Relaxed point defects in CdSb2O6 (P321)

Each is one defect in a periodic cell, named by the atoms that it adds and removes. Nearby atoms may have rearranged, and its site needn't be the most stable one. Unless it was free, the lattice is the bulk crystal's, which may come from another functional.

Sb in place of one O atom (Cd9O53Sb19, charge +4, atomic moments summing to 0.8 μB), loosely relaxed in r2SCAN+rVV10:
81
Lattice="4.4517 -7.7105 4.8383 -8.9033 0 4.8383 -4.4517 -7.7105 -4.8383" pbc="T T T"
Sb -3.08 -10.059 -2.725
Sb -7.107 -7.724 -2.484
Sb -3.087 -5.444 -2.425
O -3.109 -11.735 -1.409
O -1.587 -9.518 -1.369
O -7.443 -9.354 -1.394
O -8.505 -6.764 -1.4
O -1.598 -4.591 -1.404
O -4.42 -4.344 -1.351
O -5.798 -6.964 -1.201
O -3.028 -6.945 -1.151
O -4.166 -9.496 -1.021
Cd -9.961 -7.673 -0.062
Cd -1.403 -12.786 0.021
Cd -6.233 -10.518 0.002
Sb -4.456 -7.646 0.01
Cd -1.043 -7.54 -0.004
Cd -1.635 -2.921 0.039
Cd -6.098 -4.891 0.068
Sb -2.727 -10.45 0.198
O -2.989 -8.592 1.058
O -11.87 -8.471 1.092
O 0.053 -13.926 1.185
O -5.78 -8.524 1.192
O -4.435 -6.115 1.204
O -1.277 -0.861 1.197
O -2.946 -13.701 1.341
O 1.062 -11.423 1.328
O -4.363 -11.117 1.294
O -7.475 -6.072 1.327
O -10.407 -5.916 1.311
O 0.071 -3.531 1.321
O -6.008 -3.099 1.334
O -7.624 -11.371 1.384
O -8.558 -8.648 1.358
O -1.538 -5.952 1.434
O -3.196 -3.699 1.377
O 0.223 -8.71 1.467
Sb -7.51 -13.058 2.444
Sb -4.424 -12.861 2.407
Sb -8.846 -10.265 2.411
Sb -7.127 -7.692 2.434
Sb -8.903 -5.12 2.365
Sb -4.437 -2.561 2.404
Sb -7.534 -2.345 2.394
Sb 1.727 -7.681 2.463
Sb -3.13 -5.377 2.494
Sb -0.047 -5.182 2.467
Sb 0.161 -10.29 2.632
Sb -3.216 -9.892 2.958
O -5.935 -1.747 3.441
O -5.968 -12.26 3.471
O -8.807 -11.93 3.503
O -3.179 -11.783 3.506
O 1.558 -9.359 3.547
O -7.515 -9.328 3.537
O -8.565 -6.726 3.455
O -4.374 -4.236 3.528
O -7.663 -4.041 3.451
O -1.358 -9.602 3.644
O 0.343 -6.758 3.572
O -1.561 -4.607 3.556
O -7.489 -14.595 3.663
O -3.115 -7.011 3.666
O -5.869 -6.857 3.714
O 3.078 -6.948 3.687
O -8.86 -1.661 3.685
O -4.745 -9.281 3.881
Cd -6.155 -4.853 4.797
Sb -8.86 -0.056 4.776
Cd -1.168 -7.672 4.921
Cd -6.236 -10.6 4.95
Sb -4.537 -7.621 4.962
O -3.088 -8.548 5.94
O -4.378 -11.146 6.149
O 0.385 -8.663 6.132
O -5.916 -8.475 6.072
O -4.456 -6.024 6.054
O -5.942 -3.099 6.131
O -7.532 -6.048 6.219
O -1.479 -5.899 6.197

Sb in place of one Cd atom (Cd8O54Sb19, charge +3), loosely relaxed in r2SCAN+rVV10:
81
Lattice="4.4517 -7.7105 4.8383 -8.9033 0 4.8383 -4.4517 -7.7105 -4.8383" pbc="T T T"
Sb -3.109 -10.078 -2.403
Sb -7.1 -7.766 -2.37
Sb -3.139 -5.398 -2.445
O -1.565 -4.666 -1.478
O -1.499 -9.474 -1.406
O -4.353 -4.264 -1.366
O -3.211 -11.765 -1.345
O -7.442 -9.387 -1.285
O -4.454 -9.284 -1.214
O -8.803 -6.861 -1.184
O -3.072 -6.92 -1.205
O -5.882 -6.892 -1.124
Cd -1.697 -12.574 0.025
Cd -6.013 -10.619 0
Sb -10.173 -7.709 -0.002
Sb -4.448 -7.705 0.004
Cd -1.139 -7.703 -0.009
Cd -6.019 -4.757 0.029
Cd -1.666 -2.93 -0.036
O -0.02 -13.835 1.14
O -11.826 -8.47 1.051
O -5.894 -8.513 1.12
O -3.073 -8.544 1.144
O -8.809 -8.546 1.195
O -4.446 -6.103 1.161
O -1.358 -0.839 1.188
O -7.668 -11.342 1.296
O 0.35 -8.678 1.308
O -10.365 -6.105 1.253
O -7.433 -6.006 1.304
O -1.501 -5.922 1.335
O -4.374 -11.182 1.41
O -1.579 -10.838 1.364
O -3.206 -3.668 1.36
O 0.06 -3.431 1.357
O -4.104 -0.931 1.42
O -3.053 -13.792 1.544
O -6.013 -3.03 1.474
Sb -8.953 -10.291 2.342
Sb -7.551 -13.037 2.385
Sb 0.014 -10.29 2.392
Sb -3.09 -10.051 2.442
Sb 1.757 -7.718 2.398
Sb -7.104 -7.644 2.381
Sb -3.096 -5.387 2.424
Sb -0.001 -5.157 2.413
Sb -8.853 -5.121 2.372
Sb -7.597 -2.303 2.418
Sb -4.482 -12.829 2.516
Sb -4.396 -2.571 2.469
O -7.523 -9.331 3.3
O -8.866 -11.977 3.433
O -8.57 -6.762 3.419
O -6.077 -12.286 3.53
O -1.476 -9.511 3.491
O 1.463 -9.394 3.45
O 0.354 -6.778 3.493
O -1.566 -4.63 3.486
O -4.389 -4.262 3.499
O -7.656 -4.003 3.484
O -3.211 -11.767 3.56
O -5.916 -1.596 3.578
O -4.442 -9.316 3.686
O -5.832 -6.905 3.676
O -3.042 -6.902 3.692
O 3.082 -6.889 3.659
O -8.906 -1.604 3.7
O -7.374 -14.645 3.785
Cd -6.162 -10.484 4.815
Sb -4.429 -7.708 4.835
Cd -1.116 -7.715 4.845
Sb 4.398 -7.715 4.832
Cd -6.119 -4.889 4.831
O -5.83 -8.506 5.987
O -3.044 -8.49 6.035
O -4.435 -6.119 6.034
O -7.657 -11.426 6.146
O -6.07 -3.096 6.131
O -4.397 -11.141 6.173
O -7.478 -6.055 6.181
O -1.482 -5.933 6.249

Sb in place of one Cd atom (Cd8O54Sb19, charge +1), loosely relaxed in r2SCAN+rVV10:
81
Lattice="4.4517 -7.7105 4.8383 -8.9033 0 4.8383 -4.4517 -7.7105 -4.8383" pbc="T T T"
Sb -3.112 -10.056 -2.408
Sb -7.135 -7.725 -2.418
Sb -3.126 -5.378 -2.413
O -3.202 -11.758 -1.351
O -1.501 -9.476 -1.372
O -1.576 -4.626 -1.37
O -4.392 -4.26 -1.363
O -7.487 -9.372 -1.342
O -8.631 -6.794 -1.323
O -4.458 -9.309 -1.171
O -5.867 -6.909 -1.15
O -3.075 -6.91 -1.172
Cd -1.663 -12.564 0.011
Cd -6.09 -10.578 -0.013
Sb -10.069 -7.715 0.003
Sb -4.46 -7.709 0.004
Cd -1.158 -7.709 0.005
Cd -6.095 -4.84 0.004
Cd -1.645 -2.875 -0.019
O -11.931 -8.519 1.119
O -5.872 -8.509 1.148
O -0.002 -13.822 1.153
O -3.071 -8.52 1.157
O -4.451 -6.101 1.159
O -1.385 -0.82 1.171
O -7.657 -11.362 1.343
O -1.577 -10.813 1.348
O 0.334 -8.659 1.328
O -8.627 -8.616 1.331
O -7.478 -6.044 1.348
O -3.191 -3.673 1.339
O -3.023 -13.76 1.401
O -4.388 -11.148 1.366
O -10.392 -5.989 1.361
O -1.501 -5.935 1.355
O 0.065 -3.447 1.358
O -6.027 -3.091 1.36
Sb -7.556 -13.072 2.403
Sb -4.458 -12.828 2.426
Sb -8.914 -10.289 2.419
Sb 0.003 -10.279 2.404
Sb -3.098 -10.037 2.424
Sb -7.125 -7.691 2.428
Sb 1.752 -7.713 2.402
Sb -3.101 -5.384 2.417
Sb -8.886 -5.135 2.437
Sb -0.001 -5.146 2.417
Sb -4.433 -2.58 2.396
Sb -7.569 -2.332 2.401
O -7.476 -9.369 3.442
O -6.033 -12.323 3.503
O -8.846 -11.979 3.473
O -3.207 -11.752 3.497
O -1.49 -9.487 3.475
O 1.446 -9.381 3.462
O -8.572 -6.772 3.486
O 0.334 -6.772 3.483
O -1.573 -4.613 3.485
O -4.391 -4.262 3.466
O -7.641 -4.03 3.489
O -5.938 -1.73 3.472
O -7.48 -14.606 3.712
O -4.444 -9.316 3.682
O -5.836 -6.898 3.681
O -3.055 -6.901 3.682
O 3.055 -6.904 3.667
O -8.891 -1.606 3.681
Cd -6.114 -10.551 4.834
Sb -4.443 -7.707 4.837
Cd -1.142 -7.705 4.828
Sb 4.415 -7.71 4.831
Cd -6.094 -4.85 4.848
O -5.839 -8.508 5.992
O -3.055 -8.507 6.006
O -4.443 -6.102 6
O -7.653 -11.393 6.181
O -4.399 -11.163 6.199
O 0.332 -8.646 6.191
O -7.468 -6.042 6.192
O -1.493 -5.933 6.209
O -6.029 -3.079 6.17

Sb in place of one Cd atom (Cd17O108Sb37, charge +2, atomic moments summing to 0.9 μB), relaxed in r2SCAN+rVV10:
162
Lattice="4.4517 -7.7105 9.6766 -8.9033 0 9.6766 -4.4517 -7.7105 -9.6766" pbc="T T T"
O -4.443 -9.301 -6.019
O -5.85 -6.903 -5.977
O -3.062 -6.911 -6.02
Sb -4.449 -7.705 -4.834
O -5.847 -8.514 -3.677
O -3.059 -8.518 -3.692
O -4.449 -6.101 -3.678
O -8.581 -8.637 -3.437
Sb -3.107 -10.038 -2.423
Sb -7.118 -7.744 -2.395
Sb -3.096 -5.37 -2.426
O -3.214 -11.741 -1.35
O -1.503 -9.477 -1.369
O -1.571 -4.602 -1.351
O -4.374 -4.256 -1.369
O -7.463 -9.379 -1.313
O -4.458 -9.302 -1.171
O -3.076 -6.891 -1.161
O -8.727 -6.832 -1.242
O -5.886 -6.9 -1.13
Cd -1.674 -12.544 -0.001
Cd -6.053 -10.598 0.006
Sb -10.132 -7.702 0.006
Sb -4.453 -7.706 0.003
Cd -1.153 -7.708 0.004
Cd -6.056 -4.809 0.004
Cd -1.678 -2.868 0.01
O 0 -13.816 1.148
O -11.872 -8.489 1.09
O -5.889 -8.507 1.135
O -3.078 -8.523 1.162
O -4.46 -6.107 1.172
O -1.376 -0.81 1.197
O -7.664 -11.362 1.322
O 0.334 -8.66 1.343
O -8.726 -8.573 1.252
O -10.375 -6.046 1.313
O -7.462 -6.026 1.328
O -3.008 -13.75 1.389
O -4.377 -11.157 1.383
O -1.577 -10.811 1.355
O -1.51 -5.931 1.362
O -3.219 -3.669 1.36
O 0.057 -3.435 1.366
O -6.025 -3.085 1.365
Sb -8.93 -10.297 2.37
Sb -0.002 -10.282 2.414
Sb -3.099 -10.039 2.436
Sb -7.114 -7.662 2.408
Sb -3.111 -5.377 2.428
Sb -0.01 -5.151 2.426
Sb -8.867 -5.122 2.415
Sb -4.45 -2.562 2.433
Sb -4.45 -12.846 2.45
O -10.397 -9.471 3.44
O -7.499 -9.35 3.363
O -8.582 -6.774 3.45
O -10.476 -4.64 3.424
O -4.119 -14.467 3.527
O -6.039 -12.3 3.495
O -8.853 -11.962 3.456
O 0.053 -11.979 3.481
O -3.208 -11.744 3.516
O -1.493 -9.484 3.481
O 1.447 -9.393 3.466
O 0.323 -6.776 3.491
O -1.577 -4.608 3.491
O -4.391 -4.259 3.489
O 1.251 -4.052 3.488
O -7.643 -4.039 3.498
O -5.951 -1.777 3.501
O -3.016 -1.661 3.5
O -4.46 -9.304 3.675
O -5.849 -6.891 3.688
O -3.066 -6.898 3.685
Cd -6.108 -10.537 4.818
Cd -10.051 -7.702 4.838
Sb -4.449 -7.703 4.846
Cd -1.157 -7.707 4.841
Cd -1.642 -2.867 4.834
Cd -1.671 -12.573 4.865
Cd -6.085 -4.817 4.872
O -5.859 -8.502 5.982
O -3.067 -8.523 6.003
O -4.448 -6.094 6.006
O -5.942 -13.652 6.242
O -7.65 -11.359 6.176
O 1.249 -11.377 6.177
O -4.407 -11.156 6.23
O -10.481 -10.803 6.177
O -1.586 -10.827 6.203
O -8.571 -8.642 6.169
O 0.325 -8.65 6.177
O -7.461 -6.021 6.203
O 1.439 -6.038 6.198
O -10.395 -5.919 6.19
O -1.501 -5.933 6.203
O -3.199 -3.662 6.199
O -8.843 -3.435 6.197
O 0.061 -3.441 6.201
O -3.047 -13.769 6.323
O -6.024 -3.054 6.266
Sb -7.559 -13.051 7.241
Sb -8.911 -10.264 7.241
Sb 0.003 -10.275 7.243
Sb 1.748 -7.709 7.245
Sb -4.48 -12.82 7.313
Sb -3.105 -10.042 7.27
Sb -7.147 -7.7 7.252
Sb -3.1 -5.382 7.264
Sb -8.9 -5.13 7.266
Sb 0 -5.141 7.26
Sb -4.418 -2.576 7.281
Sb -7.591 -2.317 7.261
O -8.848 -11.975 8.305
O -1.495 -9.491 8.319
O -7.475 -9.37 8.302
O 1.443 -9.373 8.309
O -8.574 -6.759 8.328
O 0.34 -6.766 8.332
O -1.574 -4.614 8.329
O -4.394 -4.259 8.329
O -7.652 -4.009 8.335
O -6.057 -12.312 8.37
O -3.217 -11.759 8.368
O -5.926 -1.65 8.376
O -4.443 -9.317 8.528
O -5.843 -6.917 8.516
O -3.057 -6.899 8.525
O 3.076 -6.891 8.495
O -8.899 -1.598 8.545
O -7.423 -14.626 8.598
Cd -6.121 -10.524 9.69
Sb -4.445 -7.706 9.682
Cd -1.142 -7.707 9.68
Sb 4.397 -7.705 9.683
Cd -6.119 -4.886 9.671
O -5.841 -8.498 10.845
O -3.058 -8.511 10.847
O -4.442 -6.095 10.837
O -7.656 -11.403 11.019
O -4.394 -11.151 11.042
O 0.334 -8.643 11.043
O -7.476 -6.044 11.041
O -6.052 -3.093 10.984
O -1.492 -5.926 11.053
Sb -7.591 -13.089 12.1
Sb -3.099 -10.031 12.105
Sb -7.151 -7.711 12.101
Sb 1.748 -7.704 12.123
Sb -3.103 -5.37 12.095
Sb -7.56 -2.359 12.111
O -4.437 -9.324 13.375
O -5.849 -6.911 13.362
O -3.063 -6.886 13.373
Cd -6.104 -10.582 14.5
Sb -4.455 -7.708 14.517
Cd -1.153 -7.708 14.526
Cd -6.099 -4.854 14.521
O -5.839 -8.511 15.683
O -3.063 -8.495 15.707
O -4.443 -6.108 15.699

One Cd vacancy (Cd17O108Sb36, charge -2), relaxed in r2SCAN+rVV10:
161
Lattice="4.4517 -7.7105 9.6766 -8.9033 0 9.6766 -4.4517 -7.7105 -9.6766" pbc="T T T"
O -4.447 -9.329 -5.966
O -5.845 -6.914 -6.004
O -3.068 -6.887 -5.975
Sb -4.455 -7.71 -4.831
O -5.853 -8.482 -3.666
O -3.06 -8.515 -3.668
O -4.435 -6.094 -3.674
Sb -3.1 -10.045 -2.419
Sb -7.179 -7.691 -2.397
Sb -3.099 -5.367 -2.418
O -1.492 -9.482 -1.37
O -7.414 -9.407 -1.406
O -4.389 -4.255 -1.37
O -3.19 -11.755 -1.345
O -8.561 -6.775 -1.328
O -1.575 -4.595 -1.346
O -5.819 -6.911 -1.164
O -3.048 -6.891 -1.155
O -4.422 -9.32 -1.15
Cd -1.625 -12.588 -0.007
Cd -6.105 -10.553 0.001
Sb -13.241 -7.709 -0.003
Sb -4.442 -7.707 0
Cd -1.147 -7.707 -0.001
Cd -6.105 -4.866 -0.012
Cd -1.625 -2.827 0.001
O -1.373 -0.772 1.135
O 0.025 -13.807 1.154
O -11.973 -8.525 1.219
O -5.818 -8.506 1.162
O -3.049 -8.521 1.158
O -4.421 -6.095 1.153
O -7.651 -11.385 1.329
O -1.573 -10.819 1.341
O -8.563 -8.643 1.319
O -10.409 -5.91 1.338
O -3.188 -3.661 1.342
O -6.017 -3.1 1.33
O -3.012 -13.745 1.353
O -4.389 -11.161 1.359
O 0.321 -8.648 1.354
O -7.414 -6.016 1.394
O -1.49 -5.936 1.379
O 0.054 -3.454 1.379
Sb -4.448 -12.857 2.422
Sb 0.004 -10.291 2.409
Sb -8.904 -10.24 2.366
Sb -3.1 -10.052 2.41
Sb -7.181 -7.729 2.39
Sb -3.098 -5.366 2.42
Sb -8.923 -5.164 2.383
Sb 0.003 -5.134 2.443
Sb -4.447 -2.564 2.396
O -8.834 -11.953 3.45
O -4.12 -14.496 3.468
O -6.019 -12.316 3.481
O 0.071 -11.985 3.459
O -3.194 -11.759 3.481
O -10.401 -9.506 3.488
O -1.495 -9.491 3.468
O -7.458 -9.393 3.486
O 1.437 -9.379 3.474
O -8.571 -6.761 3.493
O 0.324 -6.773 3.499
O -10.466 -4.596 3.503
O -1.58 -4.601 3.503
O -4.392 -4.258 3.463
O -7.67 -4.047 3.467
O 1.237 -4.038 3.511
O -5.945 -1.768 3.455
O -3.005 -1.668 3.451
O -4.43 -9.328 3.679
O -5.856 -6.931 3.666
O -3.063 -6.897 3.677
Cd -1.643 -12.57 4.834
Cd -6.099 -10.577 4.845
Cd -10.058 -7.707 4.809
Sb -4.462 -7.71 4.826
Cd -1.158 -7.716 4.844
Cd -6.117 -4.859 4.813
Cd -1.668 -2.835 4.862
O -5.848 -8.507 6
O -3.071 -8.527 5.986
O -4.44 -6.104 5.987
O -3.01 -13.74 6.179
O -5.951 -13.624 6.182
O -7.67 -11.379 6.171
O 1.259 -11.369 6.183
O -4.386 -11.177 6.208
O -10.482 -10.812 6.185
O -1.565 -10.806 6.172
O -8.586 -8.641 6.184
O 0.339 -8.635 6.19
O -7.466 -6.039 6.203
O 1.451 -6.033 6.211
O -10.396 -5.932 6.209
O -1.492 -5.933 6.205
O -3.218 -3.661 6.193
O -8.826 -3.435 6.216
O 0.057 -3.443 6.211
O -6.016 -3.121 6.163
O -4.117 -0.948 6.172
Sb -8.901 -10.278 7.24
Sb 0.006 -10.272 7.242
Sb -3.108 -10.058 7.245
Sb -7.55 -13.093 7.257
Sb -4.452 -12.89 7.298
Sb -7.153 -7.708 7.253
Sb 1.784 -7.703 7.27
Sb -3.105 -5.363 7.251
Sb -8.9 -5.13 7.267
Sb 0.008 -5.139 7.269
Sb -4.472 -2.546 7.279
Sb -7.513 -2.328 7.273
O -6.036 -12.268 8.292
O -8.845 -11.962 8.301
O -3.195 -11.744 8.328
O -1.499 -9.477 8.293
O -7.467 -9.375 8.307
O 1.441 -9.38 8.307
O -8.579 -6.768 8.327
O 0.336 -6.77 8.331
O -1.567 -4.61 8.33
O -4.384 -4.272 8.315
O -7.656 -4.056 8.336
O -5.952 -1.799 8.33
O -7.519 -14.606 8.452
O -4.442 -9.313 8.507
O -5.852 -6.914 8.514
O -3.064 -6.896 8.509
O 3.079 -6.935 8.532
O -8.877 -1.61 8.513
Cd -6.096 -10.572 9.674
Sb -4.451 -7.71 9.669
Cd -1.156 -7.709 9.67
Cd -6.096 -4.847 9.673
O -5.854 -8.502 10.827
O -3.063 -8.526 10.823
O -4.441 -6.108 10.829
O -7.654 -11.362 11.016
O -4.382 -11.148 11.023
O 0.338 -8.649 11.003
O -7.47 -6.041 11.049
O -1.497 -5.937 11.038
O -6.042 -3.151 11.057
Sb -7.519 -13.094 12.076
Sb -3.101 -10.056 12.085
Sb -7.15 -7.711 12.096
Sb 1.78 -7.711 12.069
Sb -3.105 -5.361 12.088
Sb -7.554 -2.323 12.097
O -4.441 -9.308 13.336
O -5.848 -6.914 13.349
O -3.059 -6.893 13.34
Cd -6.076 -10.568 14.511
Sb -4.441 -7.706 14.507
Cd -1.144 -7.705 14.528
Cd -6.081 -4.84 14.495
O -3.059 -8.534 15.645
O -4.443 -6.09 15.643
O -5.845 -8.503 15.661
